Relaxed crystal structures

Cd2Sn2AsP3 (C2), relaxed in r2SCAN:
{"group": "C2", "cell": {"a": 13.133, "b": 5.967, "c": 5.998, "beta": 116.98}, "sites": [["Cd", "4c", 0.1295, 0, 0.8697], ["Sn", "4c", 0.1258, 0.5111, 0.3789], ["As", "2a", 0, 0.257, 0], ["P", "2b", 0, 0.7502, 0.5], ["P", "4c", 0.2504, 0.2593, 0.7405]]}
